Relaxed structures: AlN/Al0.125Ga0.875N on Al0.5Ga0.5N(10−10)

Each layer is strained to the substrate's lattice, and an alloy is one quasirandom cell.

A superlattice of the two layers (Al36Ga28N64), relaxed in r2SCAN:
128
Lattice="10.152 0 0 0 6.284 0 0 0 21.7194" pbc="T T T"
N 0.624 1.574 0.922
Al 3.791 1.576 0.888
N 5.697 1.572 0.933
Al 8.867 1.573 0.898
N 0.624 4.71 0.922
Al 3.791 4.708 0.888
N 5.697 4.712 0.933
Al 8.867 4.711 0.898
Al 1.252 0 1.773
N 3.167 0 1.751
Al 6.329 0 1.779
N 8.245 0 1.762
Al 1.253 3.142 1.78
N 3.166 3.142 1.763
Al 6.328 3.142 1.783
N 8.244 3.142 1.766
Al 3.786 0 3.545
N 0.633 0 3.561
N 5.707 0 3.564
Al 8.864 0 3.551
N 0.631 3.142 3.565
Al 3.787 3.142 3.55
N 5.707 3.142 3.567
Al 8.863 3.142 3.553
Al 1.25 1.571 4.435
N 3.17 1.57 4.421
Al 6.325 1.571 4.435
N 8.246 1.571 4.423
Al 1.25 4.713 4.435
N 3.17 4.714 4.421
Al 6.325 4.713 4.435
N 8.246 4.713 4.423
N 0.633 1.572 6.224
Al 3.787 1.571 6.209
N 5.708 1.571 6.222
Al 8.864 1.571 6.21
N 0.633 4.712 6.224
Al 3.787 4.713 6.209
N 5.708 4.713 6.222
Al 8.864 4.713 6.21
Al 1.25 0 7.095
N 3.169 0 7.079
Al 6.325 0 7.091
N 8.245 0 7.078
Al 1.249 3.142 7.101
N 3.17 3.142 7.083
Al 6.325 3.142 7.093
N 8.246 3.142 7.08
N 0.628 0 8.883
Al 3.791 0 8.865
N 5.706 0 8.879
Al 8.867 0 8.862
N 0.631 3.142 8.895
Al 3.791 3.142 8.871
N 5.706 3.142 8.882
Al 8.867 3.142 8.866
N 3.16 1.568 9.719
Al 6.329 1.57 9.746
N 8.238 1.57 9.715
N 3.16 4.716 9.719
Al 6.329 4.714 9.746
N 8.238 4.714 9.715
Al 1.254 1.566 9.758
Al 1.254 4.719 9.758
N 5.738 1.567 11.526
N 5.738 4.717 11.526
N 0.692 1.529 11.556
Ga 3.794 1.558 11.57
Ga 8.891 1.565 11.557
Ga 3.794 4.726 11.57
Ga 8.891 4.719 11.557
N 0.692 4.755 11.556
Al 1.274 0 12.494
Ga 6.331 0 12.491
N 8.266 0 12.502
Ga 1.264 3.142 12.482
N 3.198 3.142 12.499
Ga 6.34 3.142 12.476
N 8.283 3.142 12.492
N 3.161 0 12.553
N 0.676 0 14.283
Al 3.793 0 14.334
N 5.673 0 14.318
Ga 8.894 0 14.331
N 0.662 3.142 14.324
Ga 3.806 3.142 14.336
N 5.739 3.142 14.317
Ga 8.88 3.142 14.333
N 3.215 1.537 15.253
Ga 1.277 1.567 15.258
Ga 6.333 1.563 15.256
N 8.271 1.566 15.271
Ga 1.277 4.717 15.258
N 3.215 4.747 15.253
Ga 6.333 4.721 15.256
N 8.271 4.718 15.271
N 0.682 1.608 17.111
Ga 3.794 1.578 17.11
N 5.728 1.573 17.095
Ga 8.892 1.576 17.106
N 0.682 4.676 17.111
Ga 3.794 4.706 17.11
N 5.728 4.711 17.095
Ga 8.892 4.708 17.106
Ga 1.265 0 18.03
N 3.195 0 18.046
Ga 6.344 0 18.03
N 8.282 0 18.043
Al 1.277 3.142 18.027
Ga 6.334 3.142 18.038
N 8.265 3.142 18.046
N 3.159 3.142 18.082
N 0.678 3.142 19.812
N 0.664 0 19.87
Ga 3.802 0 19.884
N 5.739 0 19.868
Ga 8.877 0 19.887
Al 3.788 3.142 19.869
N 5.672 3.142 19.861
Ga 8.891 3.142 19.877
Ga 1.276 1.581 20.797
N 3.225 1.61 20.811
Ga 6.331 1.581 20.804
N 8.278 1.577 20.835
Ga 1.276 4.703 20.797
N 3.225 4.674 20.811
Ga 6.331 4.703 20.804
N 8.278 4.707 20.835
